Relaxed crystal structures

ZnV2O6 (C2/m), relaxed in r2SCAN+U:
{"group": "C2/m", "cell": {"a": 9.258, "b": 3.486, "c": 6.614, "beta": 110.55}, "sites": [["Zn", "2a", 0, 0, 0], ["V", "4i", 0.305, 0.5, 0.3404], ["O", "4i", 0.1547, 0.5, 0.1108], ["O", "4i", 0.4635, 0.5, 0.274], ["O", "4i", 0.3059, 0, 0.4325]]}

CuVO3 (R-3), relaxed in r2SCAN+U:
{"group": "R-3", "cell": {"a": 4.932, "c": 14.06}, "sites": [["Cu", "6c", 0, 0, 0.3587], ["V", "6c", 0, 0, 0.145], ["O", "18f", 0.3254, 0.029, 0.2429]]}

SnV2O7 (Pa-3), relaxed in r2SCAN+U:
{"group": "Pa-3", "cell": {"a": 8.77}, "sites": [["Sn", "4a", 0, 0, 0], ["V", "8c", 0.3838, 0.3838, 0.3838], ["O", "4b", 0.5, 0.5, 0.5], ["O", "24d", 0.0616, 0.7009, 0.4028]]}

MnV2O7 (Pa-3), relaxed in r2SCAN+U:
{"group": "Pa-3", "cell": {"a": 8.327}, "sites": [["Mn", "4a", 0, 0, 0], ["V", "8c", 0.3772, 0.3772, 0.3772], ["O", "4b", 0.5, 0.5, 0.5], ["O", "24d", 0.0638, 0.6843, 0.3904]]}

MnV2O7 (Cc), relaxed in r2SCAN+U:
{"group": "Cc", "cell": {"a": 16.502, "b": 16.427, "c": 8.208, "beta": 90.17}, "sites": [["Mn", "4a", 0, 0.1198, 0], ["Mn", "4a", 0.0076, 0.3699, 0.4806], ["Mn", "4a", 0.2508, 0.3645, 0.9974], ["Mn", "4a", 0.2618, 0.1204, 0.4664], ["V", "4a", 0.0552, 0.3159, 0.8741], ["V", "4a", 0.0783, 0.1902, 0.3616], ["V", "4a", 0.1909, 0.0684, 0.8453], ["V", "4a", 0.1963, 0.4426, 0.377], ["V", "4a", 0.3145, 0.3096, 0.6183], ["V", "4a", 0.3206, 0.1824, 0.0988], ["V", "4a", 0.4399, 0.0513, 0.609], ["V", "4a", 0.4481, 0.4194, 0.1092], ["O", "4a", 0.0126, 0.2261, 0.9229], ["O", "4a", 0.0223, 0.1456, 0.5206], ["O", "4a", 0.0486, 0.2882, 0.3451], ["O", "4a", 0.0601, 0.328, 0.6682], ["O", "4a", 0.0622, 0.1402, 0.1855], ["O", "4a", 0.0935, 0.0862, 0.896], ["O", "4a", 0.0984, 0.4353, 0.4339], ["O", "4a", 0.1473, 0.321, 0.9601], ["O", "4a", 0.1797, 0.1902, 0.3969], ["O", "4a", 0.2012, 0.103, 0.653], ["O", "4a", 0.21, 0.4131, 0.1841], ["O", "4a", 0.2119, 0.0318, 0.3628], ["O", "4a", 0.2269, 0.4587, 0.8815], ["O", "4a", 0.2531, 0.3769, 0.5041], ["O", "4a", 0.2581, 0.1236, 0.9679], ["O", "4a", 0.2774, 0.2744, 0.1265], ["O", "4a", 0.282, 0.3075, 0.8131], ["O", "4a", 0.315, 0.2128, 0.5497], ["O", "4a", 0.3249, 0.1337, 0.2782], ["O", "4a", 0.3414, 0.0518, 0.551], ["O", "4a", 0.3566, 0.405, 0.0223], ["O", "4a", 0.4087, 0.3482, 0.6157], ["O", "4a", 0.4156, 0.1938, 0.0235], ["O", "4a", 0.4389, 0.401, 0.3115], ["O", "4a", 0.4517, 0.0894, 0.7986], ["O", "4a", 0.4696, 0.047, 0.1123], ["O", "4a", 0.4822, 0.4858, 0.5764], ["O", "4a", 0.4963, 0.1059, 0.465]]}

PbV2O7 (Pa-3), relaxed in r2SCAN+U:
{"group": "Pa-3", "cell": {"a": 8.965}, "sites": [["Pb", "4a", 0, 0, 0], ["V", "8c", 0.3861, 0.3861, 0.3861], ["O", "4b", 0.5, 0.5, 0.5], ["O", "24d", 0.0585, 0.7074, 0.4009]]}

CuV2O6 (C2/c), relaxed in r2SCAN+U:
{"group": "I2/a", "cell": {"a": 7.632, "b": 5.432, "c": 11.891, "beta": 85.23}, "sites": [["Cu", "4e", 0.25, 0.9517, 0], ["V", "8f", 0.032, 0.2942, 0.1709], ["O", "8f", 0.9468, 0.1054, 0.283], ["O", "8f", 0.2266, 0.1813, 0.1204], ["O", "8f", 0.8948, 0.2773, 0.0706]]}

MnV2O7 (P21), relaxed in r2SCAN+U:
{"group": "P2_1", "cell": {"a": 4.943, "b": 7.813, "c": 7.544, "beta": 103.13}, "sites": [["Mn", "2a", 0.2261, 0.25, 0.2382], ["V", "2a", 0.7681, 0.5013, 0.3861], ["V", "2a", 0.6041, 0.0764, 1.0007], ["O", "2a", 0.4065, 0.0644, 0.157], ["O", "2a", 0.8917, 0.1948, 0.0761], ["O", "2a", 0.3154, 0.3723, 0.0409], ["O", "2a", 0.1365, 0.1122, 0.4156], ["O", "2a", 0.5626, 0.329, 0.3931], ["O", "2a", 0.0589, 0.4418, 0.3182], ["O", "2a", 0.4189, 0.1414, 0.7796]]}

MnV2O7 (R-3), relaxed in r2SCAN+U:
{"group": "R-3", "cell": {"a": 5.068, "c": 20.448}, "sites": [["Mn", "3a", 0, 0, 0], ["V", "6c", 0, 0, 0.4137], ["O", "3b", 0, 0, 0.5], ["O", "18f", 0.2698, 0.3246, 0.0535]]}

TiV2O7 (R-3), relaxed in r2SCAN+U:
{"group": "R-3", "cell": {"a": 5.324, "c": 20.729}, "sites": [["Ti", "3a", 0, 0, 0], ["V", "6c", 0, 0, 0.4149], ["O", "3b", 0, 0, 0.5], ["O", "18f", 0.2419, 0.333, 0.0544]]}

MnTiV4O14 (R-3), relaxed in r2SCAN+U:
{"group": "R-3", "cell": {"a": 11.8, "c": 28.899}, "sites": [["Ti", "3a", 0, 0, 0], ["Mn", "3b", 0, 0, 0.5], ["Mn", "9d", 0.5, 0, 0.5], ["Ti", "9e", 0.5, 0, 0], ["V", "6c", 0, 0, 0.178], ["V", "6c", 0, 0, 0.2996], ["V", "18f", -0.0018, 0.2512, 0.4419], ["V", "18f", 0.0139, 0.754, 0.0696], ["O", "6c", 0, 0, 0.2384], ["O", "18f", -0.0124, 0.4944, 0.2322], ["O", "18f", 0.0071, 0.7114, 0.3651], ["O", "18f", -0.0001, 0.7081, 0.1868], ["O", "18f", -0.0145, 0.8602, 0.0398], ["O", "18f", -0.0062, 0.4403, 0.5612], ["O", "18f", 0.0208, 0.4268, 0.0575], ["O", "18f", 0.0462, 0.8927, 0.8405], ["O", "18f", 0.0508, 0.1512, 0.3197], ["O", "18f", 0.0447, 0.1459, 0.4622]]}

MnTiV4O14 (P-1), relaxed in r2SCAN+U:
{"group": "P-1", "cell": {"a": 10.357, "b": 5.176, "c": 7.484, "alpha": 69.8, "beta": 110.24, "gamma": 119.98}, "sites": [["Mn", "1a", 0, 0, 0], ["Ti", "1d", 0.5, 0, 0], ["V", "2i", 0.2009, 0.5794, 0.2404], ["V", "2i", 0.714, 0.5926, 0.2455], ["O", "2i", 0.2396, 0.4868, 0.4977], ["O", "2i", 0.1544, 0.2708, 0.1581], ["O", "2i", 0.8666, 0.8861, 0.1589], ["O", "2i", 0.0575, 0.6864, 0.1586], ["O", "2i", 0.6609, 0.2803, 0.1653], ["O", "2i", 0.359, 0.8687, 0.1654], ["O", "2i", 0.5661, 0.6873, 0.1645]]}

MnTiV4O14 (P-3), relaxed in r2SCAN+U:
{"group": "P-3", "cell": {"a": 5.167, "c": 13.727}, "sites": [["Mn", "1a", 0, 0, 0], ["Ti", "1b", 0, 0, 0.5], ["V", "2d", "1/3", "2/3", 0.1179], ["V", "2d", "1/3", "2/3", 0.3749], ["O", "2d", "1/3", "2/3", 0.2464], ["O", "6g", 0.2571, 0.3254, 0.0788], ["O", "6g", 0.065, 0.3323, 0.4169]]}
